Relaxed structures from a DFT study of the etch step *CoCl + *Cl → CoCl2(g) (the Co is an adatom, and takes Cl from the terrace) on Co(0001) with 7.1 Cl per nm² on its terrace

They can include metastable forms and reference structures, such as a clean host or a free molecule. Learned potentials proposed many of the starting structures, and made any amorphous part.

A slab (Cl7Co65, net moment 119.7 μB), relaxed in r2SCAN+rVV10 with the first 32 atoms held:
72
Lattice="9.8533 0 0 -4.9267 8.5332 0 0 0 22.5" pbc="T T F"
Co 0 1.422 6
Co 2.463 1.422 6
Co 4.927 1.422 6
Co 7.39 1.422 6
Co -1.232 3.555 6
Co 1.232 3.555 6
Co 3.695 3.555 6
Co 6.158 3.555 6
Co -2.463 5.689 6
Co 0 5.689 6
Co 2.463 5.689 6
Co 4.927 5.689 6
Co -3.695 7.822 6
Co -1.232 7.822 6
Co 1.232 7.822 6
Co 3.695 7.822 6
Co 1.232 0.711 8.001
Co 3.695 0.711 8.001
Co 6.158 0.711 8.001
Co 8.622 0.711 8.001
Co 0 2.844 8.001
Co 2.463 2.844 8.001
Co 4.927 2.844 8.001
Co 7.39 2.844 8.001
Co -1.232 4.978 8.001
Co 1.232 4.978 8.001
Co 3.695 4.978 8.001
Co 6.158 4.978 8.001
Co -2.463 7.111 8.001
Co 0 7.111 8.001
Co 2.463 7.111 8.001
Co 4.927 7.111 8.001
Co 1.254 3.546 10.041
Co -1.236 3.564 10.018
Co -0.024 5.694 10.014
Co 2.459 5.72 10.018
Co 4.944 5.705 9.98
Co -0.011 1.393 10.065
Co 2.416 1.438 10.143
Co 4.933 1.44 10.079
Co 7.39 1.431 10.058
Co 3.681 3.507 10.082
Co 6.135 3.556 10.078
Co -2.472 5.716 10.087
Co -3.684 7.845 10.094
Co 1.225 7.823 10.057
Co 3.692 7.815 10.078
Co -1.248 7.853 10.071
Co -0.007 2.856 11.911
Co 1.247 5 11.887
Co 3.732 4.977 11.873
Co 6.164 0.675 11.986
Co 8.562 0.71 12.003
Co 3.692 0.751 11.967
Co 7.43 2.881 11.98
Co -1.204 4.991 11.979
Co 6.147 4.983 11.967
Co -0.003 7.099 11.96
Co 4.915 7.052 11.965
Co 2.481 7.085 12.12
Co 1.159 0.739 12.193
Co 4.919 2.857 12.226
Co -2.414 7.1 12.155
Co 2.451 2.933 12.438
Co 2.575 5.208 13.778
Cl 7.347 0.092 13.896
Cl 6.462 3.744 13.882
Cl -0.898 6.278 13.9
Cl -3.923 7.624 13.909
Cl 3.887 1.713 14
Cl 0.7 2.382 13.979
Cl 2.791 5.143 15.863

A slab (Cl7Co65, net moment 119.4 μB), relaxed in r2SCAN+rVV10 with the first 32 atoms held:
72
Lattice="9.8533 0 0 -4.9267 8.5332 0 0 0 22.5" pbc="T T F"
Co 0 1.422 6
Co 2.463 1.422 6
Co 4.927 1.422 6
Co 7.39 1.422 6
Co -1.232 3.555 6
Co 1.232 3.555 6
Co 3.695 3.555 6
Co 6.158 3.555 6
Co -2.463 5.689 6
Co 0 5.689 6
Co 2.463 5.689 6
Co 4.927 5.689 6
Co -3.695 7.822 6
Co -1.232 7.822 6
Co 1.232 7.822 6
Co 3.695 7.822 6
Co 1.232 0.711 8.001
Co 3.695 0.711 8.001
Co 6.158 0.711 8.001
Co 8.622 0.711 8.001
Co 0 2.844 8.001
Co 2.463 2.844 8.001
Co 4.927 2.844 8.001
Co 7.39 2.844 8.001
Co -1.232 4.978 8.001
Co 1.232 4.978 8.001
Co 3.695 4.978 8.001
Co 6.158 4.978 8.001
Co -2.463 7.111 8.001
Co 0 7.111 8.001
Co 2.463 7.111 8.001
Co 4.927 7.111 8.001
Co 2.457 1.39 9.98
Co 3.712 3.561 10.019
Co 4.926 5.698 10.026
Co 1.227 7.842 10.047
Co 3.687 7.832 10.034
Co 0 1.442 10.095
Co 4.901 1.434 10.086
Co 7.386 1.437 10.098
Co -1.236 3.521 10.116
Co 6.159 3.543 10.105
Co 1.185 3.568 10.058
Co -2.456 5.689 10.06
Co 0.008 5.692 10.053
Co 2.449 5.692 10.06
Co -3.681 7.816 10.087
Co -1.237 7.806 10.071
Co 2.452 2.795 11.852
Co -1.202 4.979 11.932
Co 3.714 4.964 11.932
Co 1.237 0.722 11.973
Co 3.634 0.726 11.99
Co 6.164 0.727 11.976
Co 8.62 0.666 12.008
Co 6.133 4.991 11.96
Co 0.009 7.123 11.983
Co 2.449 7.128 11.993
Co 4.905 7.102 11.967
Co 4.867 2.834 12.14
Co 1.257 5.002 12.072
Co 7.343 2.89 12.19
Co -2.519 7.058 12.153
Co 0.068 2.872 12.302
Co 2.719 3.839 13.823
Cl 0.043 1.041 13.899
Cl 6.088 1.933 13.91
Cl 5.821 6.2 13.892
Cl -1.123 7.912 13.856
Cl -1.177 4.034 13.964
Cl 1.992 6.081 14.067
Cl 3.104 2.815 15.619

A slab (Cl7Co65, net moment 119.7 μB), relaxed in r2SCAN+rVV10 with the first 32 atoms held:
72
Lattice="9.8533 0 0 -4.9267 8.5332 0 0 0 22.5" pbc="T T F"
Co 0 1.422 6
Co 2.463 1.422 6
Co 4.927 1.422 6
Co 7.39 1.422 6
Co -1.232 3.555 6
Co 1.232 3.555 6
Co 3.695 3.555 6
Co 6.158 3.555 6
Co -2.463 5.689 6
Co 0 5.689 6
Co 2.463 5.689 6
Co 4.927 5.689 6
Co -3.695 7.822 6
Co -1.232 7.822 6
Co 1.232 7.822 6
Co 3.695 7.822 6
Co 1.232 0.711 8.001
Co 3.695 0.711 8.001
Co 6.158 0.711 8.001
Co 8.622 0.711 8.001
Co 0 2.844 8.001
Co 2.463 2.844 8.001
Co 4.927 2.844 8.001
Co 7.39 2.844 8.001
Co -1.232 4.978 8.001
Co 1.232 4.978 8.001
Co 3.695 4.978 8.001
Co 6.158 4.978 8.001
Co -2.463 7.111 8.001
Co 0 7.111 8.001
Co 2.463 7.111 8.001
Co 4.927 7.111 8.001
Co 4.914 1.418 10.036
Co 7.382 1.429 10.043
Co 1.239 3.538 10.016
Co 3.684 3.533 10.04
Co -1.235 3.566 10.039
Co -0.021 5.719 10.037
Co 2.465 5.71 10.025
Co 4.955 5.704 9.995
Co 0.011 1.404 10.103
Co 2.426 1.421 10.135
Co 6.158 3.555 10.068
Co -2.482 5.71 10.087
Co -1.235 7.823 10.125
Co 1.228 7.803 10.082
Co 3.687 7.817 10.053
Co -3.676 7.859 10.126
Co 6.145 0.705 11.935
Co -1.211 4.975 11.947
Co 1.216 4.974 11.884
Co 3.728 5.011 11.876
Co 4.9 7.073 11.95
Co 3.698 0.737 11.986
Co 8.583 0.699 11.96
Co 4.914 2.826 11.995
Co 7.431 2.828 12.031
Co 0.009 2.9 11.966
Co 6.132 4.961 11.995
Co 2.485 2.93 12.108
Co 2.501 7.059 12.13
Co -2.438 7.049 12.186
Co -0.014 7.119 12.178
Co 1.205 0.715 12.401
Co 2.501 4.817 13.75
Cl -0.551 1.815 13.885
Cl 6.12 3.536 13.854
Cl -1.099 6.025 13.943
Cl 1.446 8.134 13.899
Cl 2.87 1.557 13.963
Cl -4.035 7.407 13.961
Cl 2.604 5.101 15.823

A slab (Cl5Co64, net moment 116.5 μB), relaxed in r2SCAN+rVV10 with the first 32 atoms held:
69
Lattice="9.8533 0 0 -4.9267 8.5332 0 0 0 22.5" pbc="T T F"
Co 0 1.422 6
Co 2.463 1.422 6
Co 4.927 1.422 6
Co 7.39 1.422 6
Co -1.232 3.555 6
Co 1.232 3.555 6
Co 3.695 3.555 6
Co 6.158 3.555 6
Co -2.463 5.689 6
Co 0 5.689 6
Co 2.463 5.689 6
Co 4.927 5.689 6
Co -3.695 7.822 6
Co -1.232 7.822 6
Co 1.232 7.822 6
Co 3.695 7.822 6
Co 1.232 0.711 8.001
Co 3.695 0.711 8.001
Co 6.158 0.711 8.001
Co 8.622 0.711 8.001
Co 0 2.844 8.001
Co 2.463 2.844 8.001
Co 4.927 2.844 8.001
Co 7.39 2.844 8.001
Co -1.232 4.978 8.001
Co 1.232 4.978 8.001
Co 3.695 4.978 8.001
Co 6.158 4.978 8.001
Co -2.463 7.111 8.001
Co 0 7.111 8.001
Co 2.463 7.111 8.001
Co 4.927 7.111 8.001
Co 4.923 1.437 10.041
Co 7.391 1.423 10.048
Co -1.238 3.555 10.036
Co 1.224 3.573 10.04
Co 3.697 3.55 10.039
Co -2.474 5.687 10.04
Co 0.009 1.413 10.104
Co 2.432 1.405 10.069
Co 6.148 3.559 10.078
Co 0.006 5.711 10.105
Co 2.45 5.701 10.057
Co 4.929 5.699 10.052
Co -3.702 7.843 10.103
Co -1.212 7.809 10.065
Co 1.219 7.819 10.097
Co 3.696 7.827 10.07
Co 3.69 0.726 11.933
Co 2.478 2.847 11.935
Co -1.25 4.967 11.945
Co 3.661 4.983 11.93
Co 6.146 0.743 11.96
Co 8.587 0.717 12.01
Co 4.875 2.833 12.037
Co 7.395 2.846 11.98
Co -0.001 2.875 11.964
Co 1.258 4.936 12.037
Co 6.148 4.996 12.009
Co -2.428 7.096 11.965
Co 2.517 7.11 12.028
Co 4.899 7.057 12.024
Co 1.269 0.721 12.223
Co -0.023 7.136 12.206
Cl 6.165 3.546 13.848
Cl -0.245 1.685 13.888
Cl -0.139 5.367 13.881
Cl -3.59 7.417 13.886
Cl 1.507 8.115 13.885

A slab (Cl5Co64, net moment 116.3 μB), relaxed in r2SCAN+rVV10 with the first 32 atoms held:
69
Lattice="9.8533 0 0 -4.9267 8.5332 0 0 0 22.5" pbc="T T F"
Co 0 1.422 6
Co 2.463 1.422 6
Co 4.927 1.422 6
Co 7.39 1.422 6
Co -1.232 3.555 6
Co 1.232 3.555 6
Co 3.695 3.555 6
Co 6.158 3.555 6
Co -2.463 5.689 6
Co 0 5.689 6
Co 2.463 5.689 6
Co 4.927 5.689 6
Co -3.695 7.822 6
Co -1.232 7.822 6
Co 1.232 7.822 6
Co 3.695 7.822 6
Co 1.232 0.711 8.001
Co 3.695 0.711 8.001
Co 6.158 0.711 8.001
Co 8.622 0.711 8.001
Co 0 2.844 8.001
Co 2.463 2.844 8.001
Co 4.927 2.844 8.001
Co 7.39 2.844 8.001
Co -1.232 4.978 8.001
Co 1.232 4.978 8.001
Co 3.695 4.978 8.001
Co 6.158 4.978 8.001
Co -2.463 7.111 8.001
Co 0 7.111 8.001
Co 2.463 7.111 8.001
Co 4.927 7.111 8.001
Co 3.689 3.55 10.041
Co -2.471 5.672 10.049
Co 4.938 5.7 10.045
Co -1.229 7.826 10.031
Co 0.016 1.427 10.097
Co 2.447 1.415 10.082
Co 4.927 1.425 10.064
Co 7.39 1.421 10.056
Co -1.241 3.553 10.068
Co 1.231 3.558 10.062
Co 6.148 3.56 10.073
Co -0.008 5.692 10.076
Co 2.447 5.701 10.053
Co -3.706 7.845 10.085
Co 1.234 7.826 10.073
Co 3.684 7.817 10.08
Co 3.679 4.996 11.917
Co -2.452 7.08 11.921
Co 3.696 0.7 11.984
Co 6.158 0.718 11.998
Co 8.629 0.737 11.993
Co 4.907 2.845 11.998
Co 7.391 2.801 12.011
Co -0.031 2.88 12.004
Co 2.489 2.869 12
Co 1.242 4.945 12.013
Co -1.219 5.001 12.016
Co 6.151 5.018 12.037
Co -0.052 7.13 12.004
Co 4.926 7.092 12.029
Co 2.455 7.069 12.05
Co 1.208 0.692 12.183
Cl 6.144 3.54 13.849
Cl 2.715 1.556 13.891
Cl -0.005 4.266 13.877
Cl 1.15 7.847 13.858
Cl 4.68 8.4 13.903

A slab (Cl5Co64, net moment 116.3 μB), relaxed in r2SCAN+rVV10 with the first 32 atoms held:
69
Lattice="9.8533 0 0 -4.9267 8.5332 0 0 0 22.5" pbc="T T F"
Co 0 1.422 6
Co 2.463 1.422 6
Co 4.927 1.422 6
Co 7.39 1.422 6
Co -1.232 3.555 6
Co 1.232 3.555 6
Co 3.695 3.555 6
Co 6.158 3.555 6
Co -2.463 5.689 6
Co 0 5.689 6
Co 2.463 5.689 6
Co 4.927 5.689 6
Co -3.695 7.822 6
Co -1.232 7.822 6
Co 1.232 7.822 6
Co 3.695 7.822 6
Co 1.232 0.711 8.001
Co 3.695 0.711 8.001
Co 6.158 0.711 8.001
Co 8.622 0.711 8.001
Co 0 2.844 8.001
Co 2.463 2.844 8.001
Co 4.927 2.844 8.001
Co 7.39 2.844 8.001
Co -1.232 4.978 8.001
Co 1.232 4.978 8.001
Co 3.695 4.978 8.001
Co 6.158 4.978 8.001
Co -2.463 7.111 8.001
Co 0 7.111 8.001
Co 2.463 7.111 8.001
Co 4.927 7.111 8.001
Co 7.4 1.435 10.045
Co -3.693 7.827 10.036
Co 1.229 7.81 10.045
Co 0 1.424 10.064
Co 2.471 1.409 10.104
Co 4.909 1.42 10.07
Co -1.229 3.559 10.08
Co 1.232 3.557 10.058
Co 3.688 3.569 10.076
Co 6.156 3.553 10.063
Co -2.466 5.7 10.069
Co -0.008 5.69 10.064
Co 2.463 5.69 10.072
Co 4.921 5.677 10.055
Co -1.224 7.833 10.085
Co 3.684 7.833 10.052
Co 6.19 0.711 11.917
Co 4.938 7.105 11.924
Co 1.209 0.688 12.001
Co 8.586 0.702 12.027
Co 2.461 2.846 11.989
Co 4.918 2.836 11.995
Co 7.356 2.848 12.006
Co 0.034 2.874 12.02
Co -1.235 4.956 12.012
Co 1.2 4.97 12.008
Co 3.729 5.012 12.05
Co 6.161 4.998 12.02
Co -2.503 7.135 12
Co -0.001 7.103 12.004
Co 2.457 7.161 12.012
Co 3.712 0.757 12.183
Cl 0.001 1.415 13.857
Cl 3.7 2.446 13.91
Cl 7.362 4.232 13.868
Cl 2.408 5.761 13.851
Cl -1.238 7.596 13.891

A slab (Cl7Co65, net moment 119.1 μB), relaxed in r2SCAN+rVV10 with the first 32 atoms held:
72
Lattice="9.8533 0 0 -4.9267 8.5332 0 0 0 22.5" pbc="T T F"
Co 0 1.422 6
Co 2.463 1.422 6
Co 4.927 1.422 6
Co 7.39 1.422 6
Co -1.232 3.555 6
Co 1.232 3.555 6
Co 3.695 3.555 6
Co 6.158 3.555 6
Co -2.463 5.689 6
Co 0 5.689 6
Co 2.463 5.689 6
Co 4.927 5.689 6
Co -3.695 7.822 6
Co -1.232 7.822 6
Co 1.232 7.822 6
Co 3.695 7.822 6
Co 1.232 0.711 8.001
Co 3.695 0.711 8.001
Co 6.158 0.711 8.001
Co 8.622 0.711 8.001
Co 0 2.844 8.001
Co 2.463 2.844 8.001
Co 4.927 2.844 8.001
Co 7.39 2.844 8.001
Co -1.232 4.978 8.001
Co 1.232 4.978 8.001
Co 3.695 4.978 8.001
Co 6.158 4.978 8.001
Co -2.463 7.111 8.001
Co 0 7.111 8.001
Co 2.463 7.111 8.001
Co 4.927 7.111 8.001
Co -1.233 3.562 10.028
Co 1.21 3.574 10.025
Co 3.695 3.568 10.043
Co 6.168 3.575 10.036
Co -0.009 1.417 10.072
Co 2.471 1.4 10.057
Co 4.911 1.411 10.053
Co 7.402 1.422 10.075
Co -2.482 5.687 10.08
Co 0 5.705 10.06
Co 2.472 5.684 10.078
Co 4.915 5.66 10.118
Co -3.708 7.825 10.054
Co -1.234 7.832 10.086
Co 1.225 7.814 10.062
Co 3.7 7.836 10.08
Co 2.452 2.844 11.898
Co 4.964 2.838 11.933
Co 7.399 2.867 11.95
Co 1.244 0.734 12.006
Co 6.167 0.69 11.969
Co -0.005 2.856 11.962
Co -1.242 4.951 11.966
Co 1.231 4.955 12.026
Co -2.493 7.135 11.976
Co -0.041 7.131 12.032
Co 2.48 7.113 11.974
Co 4.924 7.083 11.988
Co 3.69 0.732 12.131
Co 3.626 4.968 12.108
Co 8.587 0.715 12.175
Co 6.171 5.017 12.185
Cl -0.126 5.637 13.846
Cl 0.201 1.647 13.897
Co 3.753 2.738 13.923
Cl -3.707 6.682 13.897
Cl 2.274 8.363 13.89
Cl 6.266 3.299 13.953
Cl 3.191 4.808 14.432
Cl 3.755 0.609 14.472

A slab (Cl7Co65, net moment 119.2 μB), relaxed in r2SCAN+rVV10 with the first 32 atoms held:
72
Lattice="9.8533 0 0 -4.9267 8.5332 0 0 0 22.5" pbc="T T F"
Co 0 1.422 6
Co 2.463 1.422 6
Co 4.927 1.422 6
Co 7.39 1.422 6
Co -1.232 3.555 6
Co 1.232 3.555 6
Co 3.695 3.555 6
Co 6.158 3.555 6
Co -2.463 5.689 6
Co 0 5.689 6
Co 2.463 5.689 6
Co 4.927 5.689 6
Co -3.695 7.822 6
Co -1.232 7.822 6
Co 1.232 7.822 6
Co 3.695 7.822 6
Co 1.232 0.711 8.001
Co 3.695 0.711 8.001
Co 6.158 0.711 8.001
Co 8.622 0.711 8.001
Co 0 2.844 8.001
Co 2.463 2.844 8.001
Co 4.927 2.844 8.001
Co 7.39 2.844 8.001
Co -1.232 4.978 8.001
Co 1.232 4.978 8.001
Co 3.695 4.978 8.001
Co 6.158 4.978 8.001
Co -2.463 7.111 8.001
Co 0 7.111 8.001
Co 2.463 7.111 8.001
Co 4.927 7.111 8.001
Co 2.452 1.401 10.043
Co -1.256 3.573 9.988
Co 1.228 3.572 10.035
Co 3.702 3.566 10.009
Co -0.004 1.382 10.083
Co 4.942 1.423 10.065
Co 7.397 1.4 10.098
Co 6.159 3.574 10.059
Co -2.478 5.694 10.068
Co 0.01 5.682 10.079
Co 2.441 5.682 10.065
Co 4.937 5.704 10.074
Co -3.696 7.847 10.084
Co -1.234 7.811 10.054
Co 1.228 7.839 10.094
Co 3.678 7.83 10.087
Co -0.055 2.849 11.872
Co 2.496 2.821 11.888
Co 4.905 2.862 11.947
Co 7.404 2.86 11.921
Co 3.708 0.696 11.981
Co -1.235 4.969 11.98
Co 3.686 4.963 11.959
Co -2.496 7.129 11.987
Co 0.013 7.114 11.979
Co 2.452 7.056 11.999
Co 4.928 7.131 11.976
Co 1.205 4.958 12.122
Co 6.096 4.952 12.145
Co 8.64 0.725 12.222
Co 1.258 0.762 12.166
Co 6.122 0.757 12.168
Co 1.18 2.808 13.818
Cl 4.619 4.03 13.894
Cl -2.347 5.766 13.861
Cl 3.705 7.434 13.887
Cl -0.104 8.411 13.89
Cl 7.504 1.916 13.952
Cl 1.525 0.778 14.526
Cl 1.056 4.877 14.48

A slab (Cl7Co65, net moment 119.4 μB), relaxed in r2SCAN+rVV10 with the first 32 atoms held:
72
Lattice="9.8533 0 0 -4.9267 8.5332 0 0 0 22.5" pbc="T T F"
Co 0 1.422 6
Co 2.463 1.422 6
Co 4.927 1.422 6
Co 7.39 1.422 6
Co -1.232 3.555 6
Co 1.232 3.555 6
Co 3.695 3.555 6
Co 6.158 3.555 6
Co -2.463 5.689 6
Co 0 5.689 6
Co 2.463 5.689 6
Co 4.927 5.689 6
Co -3.695 7.822 6
Co -1.232 7.822 6
Co 1.232 7.822 6
Co 3.695 7.822 6
Co 1.232 0.711 8.001
Co 3.695 0.711 8.001
Co 6.158 0.711 8.001
Co 8.622 0.711 8.001
Co 0 2.844 8.001
Co 2.463 2.844 8.001
Co 4.927 2.844 8.001
Co 7.39 2.844 8.001
Co -1.232 4.978 8.001
Co 1.232 4.978 8.001
Co 3.695 4.978 8.001
Co 6.158 4.978 8.001
Co -2.463 7.111 8.001
Co 0 7.111 8.001
Co 2.463 7.111 8.001
Co 4.927 7.111 8.001
Co 0.009 1.409 10.037
Co 2.445 1.409 10.037
Co -1.247 3.566 9.995
Co 1.227 3.589 10.039
Co 3.701 3.566 9.995
Co -1.248 7.808 10.041
Co 3.702 7.807 10.042
Co 4.935 1.414 10.077
Co 7.373 1.413 10.078
Co 6.154 3.59 10.066
Co -2.485 5.683 10.116
Co 0.009 5.696 10.069
Co 2.445 5.696 10.069
Co 4.94 5.683 10.115
Co -3.7 7.834 10.099
Co 1.227 7.846 10.1
Co -0.033 2.849 11.908
Co 2.489 2.849 11.908
Co 4.88 2.841 11.932
Co 7.429 2.84 11.933
Co 3.675 0.721 11.962
Co 8.633 0.721 11.963
Co -1.19 4.958 11.98
Co 3.645 4.959 11.979
Co -2.466 7.133 12.017
Co 0.004 7.139 11.981
Co 2.451 7.14 11.981
Co 4.921 7.134 12.016
Co 1.228 0.729 12.111
Co 1.228 4.999 12.098
Co 6.155 4.94 12.319
Co 6.154 0.781 12.431
Co 1.227 2.822 13.841
Cl 6.154 2.833 13.882
Cl -2.115 5.75 13.9
Cl 4.571 5.751 13.899
Cl -0.379 8.44 13.918
Cl 2.833 8.44 13.918
Cl 1.227 0.741 14.474
Cl 1.227 4.902 14.46
